Relaxed structures from a DFT study of a free-standing (100) film of 6 cation layers cut from polar orthorhombic (Pca21) HfO2; polar axis c, with 1 H2O taken up on each face per 25 Å² cell

They can include metastable forms, forms that only their symmetry keeps from distorting, and reference structures, such as a clean host or a free molecule. Many lattices were held, and may come from another functional. Learned potentials proposed many of the starting structures, and made any amorphous part.

A film (4 H, 12 Hf and 26 O atoms), relaxed in r2SCAN+rVV10:
42
Lattice="5.0147 0 0 0 5.0381 0 0 0 30.7" pbc="T T F"
H 3.415 4.312 7.019
H 0.958 1.083 7.626
O 2.816 4.831 7.556
O 2.195 2.293 7.757
O 0.269 0.443 7.937
Hf 1.384 3.785 8.729
Hf 3.553 1.281 8.878
O 4.609 3.053 9.308
O 2.277 0.044 10.058
O 2.335 2.556 10.294
O 4.674 0.541 10.658
Hf 3.698 3.81 11.237
Hf 1.33 1.249 11.598
O 0.345 3.071 12.086
O 2.712 5.017 12.636
O 2.691 2.502 12.854
O 0.344 0.538 13.332
Hf 1.343 3.761 13.869
Hf 3.669 1.244 14.212
O 4.663 3.058 14.733
O 2.305 5.021 15.247
O 2.305 2.502 15.454
O 4.662 0.539 15.968
Hf 3.668 3.764 16.489
Hf 1.342 1.242 16.832
O 0.344 3.058 17.369
O 2.69 5.021 17.847
O 2.711 2.498 18.065
O 0.344 0.552 18.615
Hf 1.329 3.768 19.103
Hf 3.697 1.291 19.464
O 4.673 3.061 20.042
O 2.334 0.037 20.406
O 2.276 2.564 20.643
O 4.607 0.535 21.393
Hf 3.551 3.801 21.823
Hf 1.382 1.267 21.971
O 0.267 2.963 22.764
O 2.194 4.813 22.944
O 2.813 2.313 23.145
H 0.956 3.602 23.075
H 3.413 1.793 23.681

A film (4 H, 12 Hf and 26 O atoms), relaxed in r2SCAN+rVV10:
42
Lattice="5.0147 0 0 0 5.0381 0 0 0 30.7" pbc="T T F"
H 3.448 4.318 7.022
H 0.991 1.091 7.631
O 2.849 4.838 7.558
O 2.228 2.299 7.757
O 0.302 0.451 7.941
Hf 1.417 3.792 8.73
Hf 3.585 1.288 8.88
O 4.641 3.061 9.309
O 2.309 0.051 10.06
O 2.369 2.563 10.294
O 4.705 0.552 10.662
Hf 3.732 3.817 11.237
Hf 1.363 1.257 11.599
O 0.382 3.082 12.084
O 2.748 5.025 12.637
O 2.727 2.511 12.851
O 0.382 0.55 13.334
Hf 1.379 3.769 13.868
Hf 3.701 1.251 14.21
O 4.696 3.068 14.728
O 2.339 5.027 15.249
O 2.341 2.508 15.449
O 4.694 0.551 15.966
Hf 3.71 3.767 16.484
Hf 1.373 1.252 16.829
O 0.39 3.07 17.359
O 2.732 5.028 17.847
O 2.754 2.503 18.06
O 0.379 0.549 18.607
Hf 1.386 3.783 19.102
Hf 3.711 1.259 19.452
O 4.727 3.034 20.024
O 2.365 0.034 20.418
O 2.341 2.563 20.63
O 4.649 0.51 21.374
Hf 3.716 3.745 21.789
Hf 1.363 1.393 21.975
O 0.308 2.951 22.678
O 2.208 4.824 23.011
O 2.854 2.316 23.15
H 1.562 4.102 23.208
H 3.487 1.828 23.678

A film (4 H, 12 Hf and 26 O atoms), relaxed in r2SCAN+rVV10:
42
Lattice="5.0147 0 0 0 5.0381 0 0 0 30.7" pbc="T T F"
H 3.458 4.356 7.019
H 1.536 1.593 7.486
O 2.824 4.845 7.545
O 2.182 2.314 7.686
O 0.278 0.44 8.018
Hf 1.334 3.922 8.722
Hf 3.688 1.234 8.908
O 4.621 3.037 9.322
O 2.313 0.052 10.067
O 2.336 2.561 10.28
O 4.7 0.522 10.672
Hf 3.684 3.785 11.245
Hf 1.358 1.271 11.595
O 0.35 3.073 12.092
O 2.726 5.028 12.637
O 2.704 2.514 12.851
O 0.362 0.555 13.338
Hf 1.347 3.776 13.869
Hf 3.681 1.251 14.213
O 4.669 3.072 14.732
O 2.315 5.03 15.25
O 2.315 2.511 15.449
O 4.669 0.553 15.968
Hf 3.681 3.77 16.487
Hf 1.347 1.257 16.83
O 0.362 3.074 17.362
O 2.704 5.033 17.848
O 2.726 2.509 18.062
O 0.351 0.554 18.608
Hf 1.358 3.79 19.105
Hf 3.684 1.266 19.455
O 4.7 3.04 20.028
O 2.336 0.042 20.42
O 2.314 2.57 20.633
O 4.622 0.518 21.377
Hf 3.689 3.753 21.791
Hf 1.335 1.402 21.978
O 0.279 2.959 22.682
O 2.182 4.833 23.014
O 2.825 2.326 23.154
H 1.537 4.112 23.214
H 3.458 1.837 23.681
